Relaxed surfaces of MoO3 (Pnma)

Miller indices refer to the conventional cell with roughly a = 12.1 Å, b = 3.7 Å, c = 8.8 Å. A slab's termination, or an adsorbate's site, needn't be the most stable one. Unless it was free, the lattice is the bulk crystal's, which may come from another functional.

A (101) slab (16 Mo and 48 O atoms), relaxed in r2SCAN+U:
64
Lattice="3.6904 0 0 0 15.405 0 0 0 28.7664" pbc="T T F"
O 2.768 5.677 7.24
O 0.923 1.221 7.716
O 2.768 13.105 7.696
O 2.768 8.922 7.751
O 2.768 3.081 8.572
Mo 0.923 2.46 8.829
Mo 2.768 5.323 8.871
O 0.923 4.662 9.013
Mo 2.768 9.236 9.392
Mo 2.768 13.352 9.352
O 2.768 10.944 9.498
O 2.768 15.034 9.531
O 2.768 6.873 9.607
O 0.923 8.874 9.931
O 0.923 12.949 9.916
O 0.923 1.778 10.391
O 2.768 4.37 11.011
O 2.768 8.866 11.705
O 2.768 12.856 11.65
O 0.923 6.854 11.902
O 0.923 10.766 12.016
Mo 0.923 12.495 12.142
O 0.923 14.846 12.057
Mo 0.923 8.503 12.206
O 2.768 1.658 12.374
Mo 0.923 1.057 12.632
Mo 2.768 3.977 12.703
O 0.923 3.362 12.835
O 2.768 5.468 13.445
O 0.923 12.759 13.791
O 0.923 8.582 13.937
O 0.923 0.898 14.295
O 2.768 10.817 14.471
O 2.768 3.132 14.829
O 2.768 14.36 14.975
O 0.923 6.247 15.322
O 2.768 8.353 15.931
Mo 0.923 7.737 16.063
Mo 2.768 10.657 16.134
O 0.923 10.056 16.392
Mo 2.768 3.212 16.56
Mo 2.768 14.625 16.624
O 2.768 12.273 16.709
O 2.768 0.948 16.75
O 2.768 4.86 16.865
O 0.923 2.849 17.061
O 0.923 14.263 17.116
O 0.923 7.344 17.755
O 2.768 9.937 18.375
O 2.768 2.84 18.835
O 2.768 14.17 18.85
O 0.923 4.841 19.159
O 0.923 12.085 19.236
O 0.923 0.771 19.268
Mo 0.923 2.479 19.374
Mo 0.923 13.768 19.414
O 2.768 7.052 19.753
Mo 0.923 6.392 19.895
Mo 2.768 9.255 19.937
O 0.923 8.633 20.194
O 0.923 2.792 21.015
O 2.768 10.493 21.05
O 0.923 14.014 21.071
O 0.923 6.037 21.526

A (302) slab (32 Mo and 96 O atoms), relaxed in r2SCAN+U:
128
Lattice="3.6904 0 0 0 36.9734 0 0 0 30.9659" pbc="T T F"
O 2.768 0.332 7.644
O 2.768 33.127 8.436
O 2.768 29.846 8.499
O 2.768 2.532 9.147
Mo 2.768 0.849 9.238
O 2.768 7.119 9.348
O 0.923 25.542 9.7
O 2.768 35.433 9.785
O 0.923 0.53 9.866
Mo 2.768 33.736 9.992
O 2.768 27.511 10.247
Mo 2.768 29.778 10.167
O 2.768 21.924 10.378
O 0.923 29.146 10.417
Mo 0.923 26.944 10.599
O 2.768 31.431 10.625
O 0.923 33.471 10.591
Mo 2.768 7.148 11.02
O 2.768 17.814 11.284
O 0.923 6.546 11.392
O 2.768 8.782 11.413
O 2.768 14.431 11.373
O 2.768 4.891 11.47
O 2.768 0.727 11.578
O 0.923 2.775 11.62
O 2.768 24.195 11.77
Mo 2.768 22.515 11.946
Mo 0.923 4.453 11.968
Mo 0.923 0.448 12.115
O 0.923 26.514 12.249
O 2.768 33.772 12.329
O 0.923 35.701 12.305
O 2.768 29.194 12.428
O 2.768 20.15 12.578
O 0.923 22.219 12.575
Mo 2.768 18.462 12.826
O 0.923 31.831 12.905
Mo 0.923 33.507 12.887
Mo 2.768 14.449 13.039
O 0.923 10.172 13.134
O 2.768 12.212 13.411
O 0.923 13.839 13.369
O 2.768 16.106 13.437
O 0.923 18.177 13.416
O 0.923 4.58 13.628
O 2.768 6.887 13.573
O 0.923 1.019 13.685
Mo 0.923 11.681 13.828
O 2.768 26.74 14.225
Mo 2.768 29.091 14.163
O 2.768 22.442 14.281
O 0.923 24.497 14.303
O 0.923 28.503 14.392
O 2.768 2.806 14.571
Mo 0.923 26.191 14.583
O 2.768 30.685 14.64
O 0.923 33.921 14.571
O 2.768 36.225 14.718
Mo 0.923 22.177 14.836
O 0.923 20.459 15.063
Mo 2.768 7.339 15.225
O 2.768 9.025 15.156
O 2.768 18.491 15.151
O 2.768 14.105 15.44
O 0.923 11.476 15.526
Mo 0.923 18.241 15.741
O 0.923 7.09 15.814
O 0.923 16.556 15.81
O 2.768 5.122 15.903
Mo 2.768 3.404 16.13
O 0.923 26.329 16.248
O 0.923 31.869 16.326
O 0.923 22.775 16.395
O 2.768 28.633 16.395
Mo 2.768 36.363 16.383
O 2.768 34.051 16.574
O 2.768 1.083 16.663
O 0.923 3.139 16.685
O 0.923 35.814 16.741
Mo 0.923 33.463 16.803
Mo 2.768 13.899 17.138
O 2.768 21.001 17.338
O 2.768 24.562 17.28
O 0.923 18.693 17.393
O 0.923 9.475 17.529
O 2.768 7.404 17.55
O 2.768 11.741 17.597
O 0.923 13.368 17.555
O 2.768 15.408 17.832
Mo 0.923 11.132 17.927
Mo 0.923 7.119 18.139
Mo 2.768 29.047 18.078
O 2.768 30.723 18.061
O 2.768 3.361 18.391
O 0.923 5.431 18.388
O 0.923 33.36 18.538
O 0.923 28.783 18.637
O 2.768 26.853 18.66
O 2.768 36.041 18.717
Mo 2.768 25.133 18.851
Mo 0.923 3.066 19.02
Mo 2.768 21.128 18.998
O 0.923 1.386 19.195
O 2.768 22.806 19.345
O 0.923 24.853 19.388
O 0.923 20.69 19.495
O 0.923 11.149 19.593
O 0.923 16.798 19.553
O 2.768 19.035 19.574
O 0.923 7.767 19.681
Mo 0.923 18.433 19.946
O 0.923 31.123 20.341
O 2.768 29.083 20.375
Mo 2.768 35.61 20.367
O 2.768 33.408 20.549
O 0.923 3.657 20.588
O 0.923 35.043 20.718
Mo 0.923 32.776 20.799
Mo 0.923 28.818 20.974
O 2.768 25.051 21.1
O 0.923 27.121 21.181
O 2.768 0.039 21.265
O 0.923 18.462 21.618
Mo 0.923 24.732 21.728
O 0.923 23.048 21.819
O 0.923 29.427 22.53
O 0.923 32.709 22.467
O 0.923 25.249 23.321

A (001) slab (16 Mo and 48 O atoms), relaxed in r2SCAN+U:
64
Lattice="3.6904 0 0 0 12.4 0 0 0 35.4603" pbc="T T F"
O 2.768 12.18 7.325
Mo 2.768 11.862 8.965
O 0.923 11.222 9.127
O 0.923 8.358 9.62
O 2.768 0.966 9.759
O 2.768 3.811 9.846
O 2.768 10.217 10.432
Mo 0.923 9.61 10.726
Mo 2.768 2.917 11.263
O 0.923 2.226 11.411
O 0.923 6.117 11.835
O 0.923 11.619 11.833
O 0.923 8.794 12.238
O 2.768 4.064 12.497
O 2.768 1.1 12.748
Mo 0.923 0.543 12.966
Mo 0.923 6.743 13.381
O 2.768 7.336 13.637
O 2.768 10.134 14.078
O 0.923 2.477 14.228
O 0.923 5.374 14.426
O 0.923 12.184 14.45
O 0.923 8.356 15.071
Mo 2.768 8.956 15.268
Mo 0.923 3.414 15.675
O 2.768 4.02 15.858
O 2.768 0.179 16.42
O 2.768 6.989 16.45
O 2.768 9.873 16.733
O 0.923 2.252 16.88
O 0.923 5.069 17.285
Mo 2.768 5.65 17.544
Mo 2.768 11.85 17.916
O 0.923 11.269 18.176
O 0.923 8.452 18.58
O 2.768 3.673 18.727
O 2.768 0.789 19.01
O 2.768 6.379 19.04
O 2.768 10.22 19.602
Mo 0.923 9.614 19.785
Mo 2.768 2.756 20.193
O 0.923 2.156 20.389
O 0.923 5.984 21.011
O 0.923 11.574 21.035
O 0.923 8.677 21.232
O 2.768 3.934 21.382
O 2.768 1.136 21.823
Mo 0.923 0.543 22.08
Mo 0.923 6.743 22.494
O 2.768 7.3 22.713
O 2.768 10.264 22.963
O 0.923 2.594 23.222
O 0.923 5.419 23.628
O 0.923 12.317 23.625
O 0.923 8.426 24.049
Mo 2.768 9.117 24.197
Mo 0.923 3.41 24.735
O 2.768 4.017 25.028
O 2.768 10.011 25.614
O 2.768 7.166 25.702
O 0.923 2.158 25.84
O 0.923 5.022 26.333
Mo 2.768 5.662 26.495
O 2.768 5.98 28.136

A (100) slab (8 Mo and 24 O atoms), relaxed in r2SCAN+U:
32
Lattice="3.6904 0 0 0 9.1408 0 0 0 28.5343" pbc="T T F"
O 2.768 5.388 7.26
O 2.768 7.968 7.885
Mo 2.768 6.437 8.566
O 0.923 6.142 9.235
O 2.768 1.166 10.137
O 2.768 4.852 10.283
O 2.768 7.698 10.661
Mo 0.923 4.811 10.923
Mo 2.768 0.101 11.424
O 0.923 3.211 11.574
O 0.923 0.326 12.028
O 0.923 5.834 12.235
O 2.768 1.758 13.015
O 2.768 8.128 13.524
Mo 0.923 2.013 13.609
O 0.923 3.555 14.238
O 2.768 5.585 14.296
Mo 2.768 7.128 14.926
O 0.923 1.013 15.01
O 0.923 7.383 15.52
O 2.768 3.307 16.299
O 2.768 8.815 16.507
O 2.768 5.93 16.96
Mo 0.923 9.04 17.11
Mo 2.768 4.33 17.611
O 0.923 1.443 17.873
O 0.923 4.288 18.251
O 0.923 7.975 18.397
O 2.768 2.999 19.299
Mo 0.923 2.704 19.968
O 0.923 1.173 20.65
O 0.923 3.753 21.274
